Relaxed structures from a DFT study of interstitial H at the 1/2⟨110⟩ 60° dislocation in Ir (Fm-3m)

They can include metastable forms and reference structures, such as a clean host or a free molecule. Learned potentials proposed many of the starting structures, and made any amorphous part.

The defect in the dipole's cell (HIr630), relaxed in PBEsol with the first 423 atoms held:
631
Lattice="41.2196 0 -0.6772 1.2199 26.5685 0.7014 0 0 8.1259" pbc="T T T"
Ir 34.02 0.874 -0.262
Ir 29.19 1.041 -0.292
Ir 24.336 1.26 -0.314
Ir 35.643 3.057 -0.193
Ir 30.854 3.17 -0.224
Ir 26.027 3.374 -0.24
Ir 32.51 5.323 -0.163
Ir 27.737 5.492 -0.171
Ir 22.82 5.698 -0.175
Ir 37.247 5.254 -0.142
Ir 34.148 7.5 -0.118
Ir 38.822 7.468 -0.115
Ir 29.502 7.641 -0.119
Ir 24.94 7.872 -0.109
Ir 20.484 8.04 -0.073
Ir 35.735 9.694 -0.085
Ir 40.367 9.702 -0.11
Ir 31.114 9.81 -0.072
Ir 26.536 10.019 -0.053
Ir 16.011 7.983 0.024
Ir 21.998 10.23 -0.01
Ir 32.693 11.983 -0.032
Ir 28.119 12.183 -0.007
Ir 23.564 12.403 0.025
Ir 34.266 14.157 0.003
Ir 29.71 14.351 0.036
Ir 17.475 10.246 0.074
Ir 19.005 12.484 0.07
Ir 25.146 14.57 0.064
Ir 15.953 14.682 0.139
Ir 20.551 14.695 0.09
Ir 31.289 16.51 0.081
Ir 26.728 16.74 0.107
Ir 22.118 16.889 0.12
Ir 32.864 18.65 0.14
Ir 12.946 10.178 0.213
Ir 14.444 12.432 0.158
Ir 28.342 18.902 0.157
Ir 23.715 19.074 0.159
Ir 30.177 21.048 0.21
Ir 25.382 21.24 0.206
Ir 11.497 7.925 0.259
Ir 9.859 12.287 0.304
Ir 31.897 23.159 0.285
Ir 27.056 23.379 0.269
Ir 28.732 25.497 0.338
Ir 23.893 25.694 0.313
Ir 8.376 9.992 0.387
Ir 33.594 25.281 0.363
Ir 2.274 7.549 0.544
Ir 6.922 7.704 0.468
Ir 0.762 5.301 0.563
Ir 5.506 5.436 0.586
Ir 8.803 3.365 0.669
Ir 10.305 5.602 0.677
Ir 12.145 1.304 0.775
Ir 17.028 1.386 0.948
Ir 13.699 3.519 0.879
Ir 21.9 1.357 1.022
Ir 18.641 3.585 1.041
Ir 31.609 0.943 1.074
Ir 26.766 1.15 1.052
Ir 33.252 3.097 1.143
Ir 28.447 3.265 1.122
Ir 23.597 3.489 1.104
Ir 15.245 5.711 1.092
Ir 34.88 5.274 1.2
Ir 39.614 5.263 1.228
Ir 30.131 5.398 1.186
Ir 25.317 5.599 1.183
Ir 20.22 5.746 1.175
Ir 36.484 7.469 1.239
Ir 41.159 7.496 1.235
Ir 31.819 7.558 1.235
Ir 27.206 7.746 1.238
Ir 18.258 8.008 1.315
Ir 22.705 7.995 1.259
Ir 33.421 9.737 1.276
Ir 38.051 9.682 1.26
Ir 28.818 9.905 1.289
Ir 24.265 10.141 1.319
Ir 34.992 11.925 1.309
Ir 30.401 12.073 1.334
Ir 19.733 10.259 1.379
Ir 25.842 12.299 1.363
Ir 21.284 12.469 1.398
Ir 31.987 14.239 1.375
Ir 27.432 14.466 1.405
Ir 22.851 14.649 1.43
Ir 33.558 16.403 1.414
Ir 13.752 7.978 1.495
Ir 15.216 10.219 1.49
Ir 16.726 12.467 1.462
Ir 13.652 14.636 1.533
Ir 18.251 14.704 1.465
Ir 29.015 16.632 1.451
Ir 24.428 16.827 1.468
Ir 15.171 16.891 1.512
Ir 19.802 16.921 1.481
Ir 30.62 18.785 1.506
Ir 26.037 19 1.513
Ir 16.707 19.131 1.51
Ir 21.382 19.122 1.511
Ir 13.537 21.285 1.504
Ir 18.272 21.353 1.531
Ir 15.081 23.522 1.514
Ir 12.154 12.372 1.579
Ir 32.638 20.94 1.566
Ir 27.77 21.151 1.564
Ir 23.007 21.306 1.554
Ir 29.471 23.274 1.63
Ir 24.653 23.467 1.613
Ir 19.867 23.557 1.579
Ir 16.652 25.742 1.564
Ir 21.483 25.749 1.647
Ir 9.222 7.81 1.74
Ir 10.664 10.097 1.656
Ir 31.159 25.386 1.703
Ir 26.309 25.604 1.682
Ir 6.079 9.893 1.807
Ir 3.131 5.362 1.928
Ir 4.603 7.618 1.871
Ir 7.892 5.521 1.958
Ir 9.719 1.218 2.072
Ir 11.224 3.461 2.081
Ir 14.583 1.353 2.225
Ir 19.468 1.397 2.347
Ir 16.165 3.555 2.34
Ir 12.782 5.647 2.277
Ir 34.02 0.874 2.447
Ir 29.19 1.041 2.416
Ir 24.336 1.26 2.395
Ir 21.138 3.581 2.435
Ir 35.643 3.057 2.515
Ir 30.854 3.17 2.485
Ir 26.027 3.374 2.469
Ir 32.51 5.323 2.546
Ir 27.737 5.492 2.538
Ir 17.706 5.741 2.507
Ir 22.82 5.698 2.534
Ir 37.247 5.254 2.567
Ir 34.148 7.5 2.59
Ir 38.822 7.468 2.594
Ir 29.502 7.641 2.589
Ir 24.94 7.872 2.6
Ir 20.484 8.04 2.636
Ir 35.735 9.694 2.624
Ir 40.367 9.702 2.598
Ir 31.114 9.81 2.636
Ir 16.011 7.983 2.732
Ir 26.536 10.019 2.656
Ir 21.998 10.23 2.698
Ir 32.693 11.983 2.677
Ir 28.119 12.183 2.702
Ir 23.564 12.403 2.733
Ir 34.266 14.157 2.712
Ir 29.71 14.351 2.745
Ir 17.475 10.246 2.783
Ir 19.005 12.484 2.778
Ir 25.146 14.57 2.772
Ir 15.953 14.682 2.848
Ir 20.551 14.695 2.799
Ir 31.289 16.51 2.79
Ir 26.728 16.74 2.816
Ir 17.486 16.921 2.847
Ir 22.118 16.889 2.828
Ir 32.864 18.65 2.849
Ir 12.946 10.178 2.922
Ir 14.444 12.432 2.867
Ir 12.857 16.839 2.896
Ir 28.342 18.902 2.866
Ir 14.371 19.093 2.871
Ir 19.045 19.142 2.863
Ir 23.715 19.074 2.867
Ir 30.177 21.048 2.919
Ir 25.382 21.24 2.915
Ir 15.905 21.333 2.87
Ir 20.639 21.343 2.898
Ir 17.475 23.554 2.904
Ir 14.233 25.7 2.857
Ir 11.497 7.925 2.968
Ir 9.859 12.287 3.013
Ir 31.897 23.159 2.993
Ir 27.056 23.379 2.977
Ir 22.258 23.529 2.953
Ir 28.732 25.497 3.046
Ir 23.893 25.694 3.022
Ir 19.07 25.762 2.969
Ir 8.376 9.992 3.096
Ir 33.594 25.281 3.072
Ir 6.922 7.704 3.177
Ir 0.762 5.301 3.272
Ir 5.506 5.436 3.295
Ir 2.274 7.549 3.253
Ir 8.803 3.365 3.377
Ir 10.305 5.602 3.386
Ir 12.145 1.304 3.484
Ir 13.699 3.519 3.587
Ir 17.028 1.386 3.657
Ir 21.9 1.357 3.731
Ir 18.641 3.585 3.749
Ir 31.609 0.943 3.783
Ir 26.766 1.15 3.761
Ir 28.447 3.265 3.831
Ir 23.597 3.489 3.813
Ir 15.245 5.711 3.801
Ir 33.252 3.097 3.852
Ir 34.88 5.274 3.908
Ir 39.614 5.263 3.937
Ir 30.131 5.398 3.894
Ir 25.317 5.599 3.892
Ir 20.22 5.746 3.883
Ir 36.484 7.469 3.947
Ir 41.159 7.496 3.944
Ir 31.819 7.558 3.943
Ir 27.206 7.746 3.947
Ir 18.258 8.008 4.023
Ir 22.705 7.995 3.968
Ir 33.421 9.737 3.985
Ir 38.051 9.682 3.968
Ir 28.818 9.905 3.998
Ir 24.265 10.141 4.028
Ir 34.992 11.925 4.018
Ir 30.401 12.073 4.043
Ir 19.733 10.259 4.088
Ir 25.842 12.299 4.071
Ir 21.284 12.469 4.106
Ir 31.987 14.239 4.084
Ir 27.432 14.466 4.114
Ir 22.851 14.649 4.139
Ir 33.558 16.403 4.122
Ir 13.752 7.978 4.203
Ir 15.216 10.219 4.199
Ir 16.726 12.467 4.17
Ir 13.652 14.636 4.241
Ir 18.251 14.704 4.174
Ir 29.015 16.632 4.16
Ir 24.428 16.827 4.177
Ir 15.171 16.891 4.221
Ir 19.802 16.921 4.19
Ir 30.62 18.785 4.215
Ir 26.037 19 4.222
Ir 16.707 19.132 4.218
Ir 21.382 19.122 4.219
Ir 13.537 21.285 4.213
Ir 18.272 21.353 4.239
Ir 15.081 23.522 4.222
Ir 12.154 12.372 4.288
Ir 32.638 20.94 4.275
Ir 27.77 21.151 4.273
Ir 23.007 21.306 4.263
Ir 29.471 23.274 4.339
Ir 24.653 23.467 4.322
Ir 19.867 23.557 4.287
Ir 16.652 25.742 4.273
Ir 9.222 7.81 4.449
Ir 10.664 10.097 4.365
Ir 31.159 25.386 4.411
Ir 26.309 25.604 4.39
Ir 21.483 25.749 4.355
Ir 6.079 9.893 4.516
Ir 3.131 5.362 4.637
Ir 4.603 7.618 4.579
Ir 7.892 5.521 4.667
Ir 9.719 1.218 4.78
Ir 11.224 3.461 4.79
Ir 14.583 1.353 4.933
Ir 16.165 3.555 5.048
Ir 12.782 5.647 4.985
Ir 29.19 1.041 5.125
Ir 24.336 1.26 5.103
Ir 19.468 1.397 5.056
Ir 21.138 3.581 5.144
Ir 34.02 0.874 5.156
Ir 35.643 3.057 5.224
Ir 30.854 3.17 5.194
Ir 26.027 3.374 5.178
Ir 27.737 5.492 5.246
Ir 17.706 5.741 5.216
Ir 22.82 5.698 5.243
Ir 32.51 5.323 5.254
Ir 37.247 5.254 5.275
Ir 34.148 7.5 5.299
Ir 38.822 7.468 5.302
Ir 29.502 7.641 5.298
Ir 24.94 7.872 5.308
Ir 20.484 8.04 5.344
Ir 35.735 9.694 5.333
Ir 40.367 9.702 5.307
Ir 31.114 9.81 5.345
Ir 16.011 7.983 5.441
Ir 26.536 10.019 5.365
Ir 21.998 10.23 5.407
Ir 32.693 11.983 5.385
Ir 28.119 12.183 5.411
Ir 23.564 12.403 5.442
Ir 34.266 14.157 5.42
Ir 17.475 10.246 5.492
Ir 19.005 12.484 5.487
Ir 29.71 14.351 5.454
Ir 25.146 14.57 5.481
Ir 20.551 14.695 5.508
Ir 31.289 16.51 5.499
Ir 26.728 16.74 5.525
Ir 22.118 16.889 5.537
Ir 12.946 10.178 5.63
Ir 14.444 12.432 5.576
Ir 15.953 14.682 5.556
Ir 12.857 16.839 5.605
Ir 17.486 16.921 5.556
Ir 32.864 18.65 5.557
Ir 28.342 18.902 5.574
Ir 14.371 19.093 5.58
Ir 19.045 19.142 5.572
Ir 23.715 19.074 5.576
Ir 30.177 21.048 5.628
Ir 25.382 21.24 5.623
Ir 15.905 21.333 5.579
Ir 20.639 21.343 5.607
Ir 17.475 23.554 5.613
Ir 14.233 25.7 5.565
Ir 11.497 7.925 5.676
Ir 9.859 12.287 5.722
Ir 31.897 23.159 5.702
Ir 27.056 23.379 5.686
Ir 22.258 23.529 5.662
Ir 23.893 25.694 5.73
Ir 19.07 25.762 5.678
Ir 8.376 9.992 5.804
Ir 33.594 25.281 5.78
Ir 28.732 25.497 5.755
Ir 6.922 7.704 5.885
Ir 0.762 5.301 5.981
Ir 5.506 5.436 6.003
Ir 2.274 7.549 5.961
Ir 8.803 3.365 6.086
Ir 10.305 5.602 6.094
Ir 12.145 1.304 6.192
Ir 13.699 3.519 6.296
Ir 17.028 1.386 6.366
Ir 21.9 1.357 6.439
Ir 31.609 0.943 6.492
Ir 26.766 1.15 6.47
Ir 28.447 3.265 6.539
Ir 23.597 3.489 6.521
Ir 18.641 3.585 6.458
Ir 15.245 5.711 6.509
Ir 33.252 3.097 6.561
Ir 34.88 5.274 6.617
Ir 39.614 5.263 6.645
Ir 30.131 5.398 6.603
Ir 25.317 5.599 6.6
Ir 20.22 5.746 6.592
Ir 36.484 7.469 6.656
Ir 41.159 7.496 6.652
Ir 31.819 7.558 6.652
Ir 27.206 7.746 6.655
Ir 18.258 8.008 6.732
Ir 22.705 7.995 6.677
Ir 33.421 9.737 6.694
Ir 38.051 9.682 6.677
Ir 28.818 9.905 6.707
Ir 24.265 10.141 6.737
Ir 34.992 11.925 6.726
Ir 19.733 10.259 6.796
Ir 30.401 12.073 6.752
Ir 25.842 12.299 6.78
Ir 21.284 12.469 6.815
Ir 31.987 14.239 6.792
Ir 27.432 14.466 6.823
Ir 22.851 14.649 6.848
Ir 33.558 16.403 6.831
Ir 13.752 7.978 6.912
Ir 15.216 10.219 6.908
Ir 16.726 12.467 6.879
Ir 18.251 14.704 6.882
Ir 29.015 16.632 6.869
Ir 24.428 16.827 6.886
Ir 15.171 16.891 6.929
Ir 19.802 16.921 6.899
Ir 30.62 18.785 6.923
Ir 26.037 19 6.931
Ir 16.707 19.132 6.927
Ir 21.382 19.122 6.928
Ir 13.537 21.285 6.922
Ir 18.272 21.353 6.948
Ir 15.081 23.522 6.931
Ir 12.154 12.372 6.997
Ir 13.652 14.636 6.95
Ir 32.638 20.94 6.983
Ir 27.77 21.151 6.981
Ir 23.007 21.306 6.971
Ir 29.471 23.274 7.048
Ir 24.653 23.467 7.03
Ir 19.867 23.557 6.996
Ir 16.652 25.742 6.982
Ir 10.664 10.097 7.074
Ir 31.159 25.386 7.12
Ir 26.309 25.604 7.099
Ir 21.483 25.749 7.064
Ir 9.222 7.81 7.158
Ir 6.079 9.893 7.224
Ir 3.131 5.362 7.346
Ir 4.603 7.618 7.288
Ir 7.892 5.521 7.376
Ir 9.719 1.218 7.489
Ir 11.224 3.461 7.498
Ir 14.583 1.353 7.642
Ir 12.782 5.647 7.694
Ir 19.468 1.397 7.765
Ir 16.165 3.555 7.757
Ir 21.138 3.581 7.852
Ir 17.706 5.741 7.925
Ir 12.857 16.839 8.313
Ir 17.486 16.921 8.265
Ir 14.371 19.093 8.289
Ir 19.045 19.142 8.28
Ir 15.905 21.333 8.287
Ir 20.639 21.343 8.316
Ir 17.475 23.554 8.321
Ir 14.233 25.7 8.274
Ir 22.258 23.529 8.371
Ir 19.07 25.762 8.387
Ir 38.84 0.859 -0.214
Ir 40.432 3.06 -0.129
Ir 37.292 11.902 -0.064
Ir 38.826 14.132 -0.055
Ir 40.342 16.376 -0.076
Ir 41.808 18.634 -0.056
Ir 35.823 16.351 0.027
Ir 37.309 18.575 0.084
Ir 11.352 14.569 0.232
Ir 35.199 20.875 0.21
Ir 40.17 20.877 0.21
Ir 36.812 23.019 0.325
Ir 5.27 12.09 0.448
Ir 6.762 14.384 0.363
Ir 3.668 16.477 0.444
Ir 41.716 23.08 0.368
Ir 38.448 25.22 0.404
Ir 3.774 9.811 0.503
Ir 2.174 14.212 0.514
Ir 2.459 0.937 0.617
Ir 3.993 3.186 0.612
Ir 0.671 11.952 0.552
Ir 7.294 1.124 0.684
H 2.471 20.689 0.866
Ir 36.427 0.851 1.109
Ir 38.033 3.051 1.178
Ir 39.591 11.912 1.265
Ir 36.546 14.122 1.333
Ir 41.106 14.158 1.253
Ir 38.083 16.351 1.337
Ir 2.133 25.241 1.299
Ir 39.547 18.613 1.388
Ir 5.503 23.214 1.429
Ir 6.997 25.456 1.399
Ir 35.088 18.573 1.472
Ir 12.039 19.034 1.537
Ir 8.811 21.143 1.507
Ir 10.3 23.39 1.469
Ir 11.822 25.631 1.458
Ir 9.055 14.484 1.648
Ir 10.548 16.767 1.586
Ir 7.402 18.868 1.625
Ir 4.138 20.945 1.554
Ir 37.742 20.856 1.565
Ir 7.565 12.187 1.735
Ir 5.954 16.579 1.71
Ir 39.284 23.047 1.702
Ir 34.334 23.055 1.652
Ir 36.018 25.223 1.736
Ir 4.469 14.289 1.793
Ir 40.887 25.246 1.793
Ir 0.05 0.869 1.913
Ir 1.601 3.112 1.939
Ir 1.462 9.747 1.895
Ir 2.972 12.011 1.86
Ir 1.385 16.405 1.888
Ir 2.838 18.629 1.854
Ir 4.871 1.027 2.007
Ir 6.397 3.273 1.994
Ir 1.385 20.941 2.32
Ir 38.84 0.86 2.494
Ir 40.431 3.061 2.58
Ir 37.292 11.901 2.644
Ir 40.342 16.376 2.633
Ir 41.806 18.634 2.648
Ir 38.826 14.13 2.654
Ir 35.823 16.351 2.736
Ir 3.069 23.071 2.739
Ir 4.556 25.341 2.719
Ir 37.31 18.575 2.793
Ir 7.902 23.307 2.804
Ir 12.692 23.465 2.842
Ir 9.412 25.547 2.782
Ir 11.352 14.569 2.941
Ir 9.716 18.959 2.926
Ir 35.199 20.876 2.918
Ir 40.192 20.877 2.921
Ir 6.471 21.049 2.892
Ir 11.178 21.22 2.862
Ir 8.246 16.68 2.995
Ir 36.811 23.022 3.033
Ir 6.762 14.384 3.072
Ir 5.104 18.773 3.061
Ir 41.723 23.083 3.081
Ir 38.448 25.221 3.111
Ir 3.774 9.811 3.212
Ir 5.271 12.09 3.156
Ir 2.174 14.211 3.224
Ir 3.669 16.473 3.156
Ir 2.46 0.937 3.325
Ir 3.993 3.187 3.321
Ir 0.672 11.952 3.261
Ir 7.292 1.123 3.393
Ir 36.426 0.851 3.818
Ir 38.033 3.052 3.887
Ir 39.591 11.913 3.974
Ir 36.546 14.122 4.042
Ir 41.105 14.158 3.962
Ir 38.084 16.352 4.045
Ir 2.133 25.245 4.006
Ir 39.547 18.614 4.096
Ir 5.494 23.208 4.136
Ir 6.994 25.455 4.108
Ir 35.088 18.573 4.181
Ir 12.04 19.034 4.246
Ir 4.062 20.948 4.233
Ir 8.818 21.142 4.222
Ir 10.301 23.391 4.178
Ir 11.822 25.631 4.167
Ir 10.548 16.767 4.295
Ir 7.403 18.87 4.336
Ir 37.728 20.857 4.269
Ir 7.566 12.186 4.443
Ir 9.055 14.483 4.357
Ir 5.955 16.579 4.419
Ir 39.276 23.049 4.407
Ir 34.333 23.056 4.361
Ir 36.019 25.223 4.446
Ir 4.469 14.29 4.503
Ir 40.88 25.251 4.499
Ir 0.051 0.867 4.623
Ir 1.601 3.113 4.648
Ir 1.462 9.747 4.604
Ir 2.973 12.01 4.569
Ir 1.385 16.408 4.596
Ir 2.833 18.65 4.553
Ir 4.87 1.026 4.716
Ir 6.396 3.272 4.702
Ir 1.415 20.94 4.983
Ir 38.84 0.861 5.203
Ir 40.432 3.061 5.288
Ir 40.343 16.38 5.341
Ir 37.293 11.902 5.353
Ir 38.826 14.132 5.362
Ir 35.823 16.351 5.445
Ir 41.806 18.658 5.36
Ir 3.063 23.062 5.449
Ir 4.554 25.34 5.427
Ir 37.309 18.575 5.501
Ir 7.899 23.306 5.511
Ir 9.411 25.547 5.491
Ir 11.352 14.569 5.649
Ir 9.716 18.96 5.636
Ir 35.196 20.876 5.627
Ir 40.164 20.879 5.621
Ir 6.441 21.054 5.586
Ir 11.18 21.221 5.571
Ir 12.693 23.465 5.551
Ir 8.246 16.68 5.704
Ir 36.811 23.02 5.742
Ir 6.763 14.382 5.781
Ir 5.101 18.768 5.769
Ir 41.71 23.086 5.781
Ir 38.448 25.221 5.82
Ir 3.774 9.811 5.92
Ir 5.271 12.089 5.865
Ir 2.173 14.212 5.932
Ir 3.667 16.477 5.861
Ir 2.46 0.936 6.034
Ir 3.993 3.187 6.03
Ir 0.672 11.952 5.97
Ir 7.292 1.123 6.101
Ir 36.427 0.851 6.526
Ir 38.033 3.051 6.596
Ir 39.591 11.913 6.682
Ir 41.105 14.159 6.669
Ir 2.131 25.243 6.715
Ir 36.547 14.123 6.75
Ir 38.084 16.352 6.754
Ir 39.547 18.616 6.806
Ir 5.493 23.208 6.846
Ir 6.995 25.454 6.816
Ir 35.088 18.573 6.889
Ir 4.069 20.947 6.933
Ir 8.809 21.143 6.925
Ir 10.3 23.39 6.887
Ir 11.822 25.631 6.875
Ir 10.548 16.767 7.003
Ir 7.403 18.868 7.043
Ir 12.04 19.034 6.955
Ir 37.74 20.856 6.98
Ir 9.056 14.483 7.065
Ir 5.954 16.579 7.126
Ir 39.283 23.048 7.118
Ir 34.335 23.056 7.069
Ir 7.565 12.187 7.152
Ir 4.468 14.29 7.21
Ir 36.019 25.222 7.155
Ir 40.886 25.246 7.21
Ir 0.05 0.869 7.331
Ir 1.462 9.747 7.312
Ir 2.973 12.011 7.277
Ir 1.384 16.41 7.303
Ir 2.837 18.642 7.255
Ir 4.87 1.026 7.424
Ir 1.601 3.112 7.356
Ir 6.396 3.273 7.411
Ir 1.365 20.921 7.636
Ir 3.064 23.077 8.144
Ir 4.556 25.34 8.136
Ir 7.901 23.306 8.219
Ir 9.412 25.547 8.2
Ir 9.715 18.959 8.344
Ir 6.448 21.052 8.294
Ir 11.178 21.22 8.279
Ir 12.692 23.465 8.259
Ir 8.246 16.68 8.412
Ir 5.103 18.767 8.471
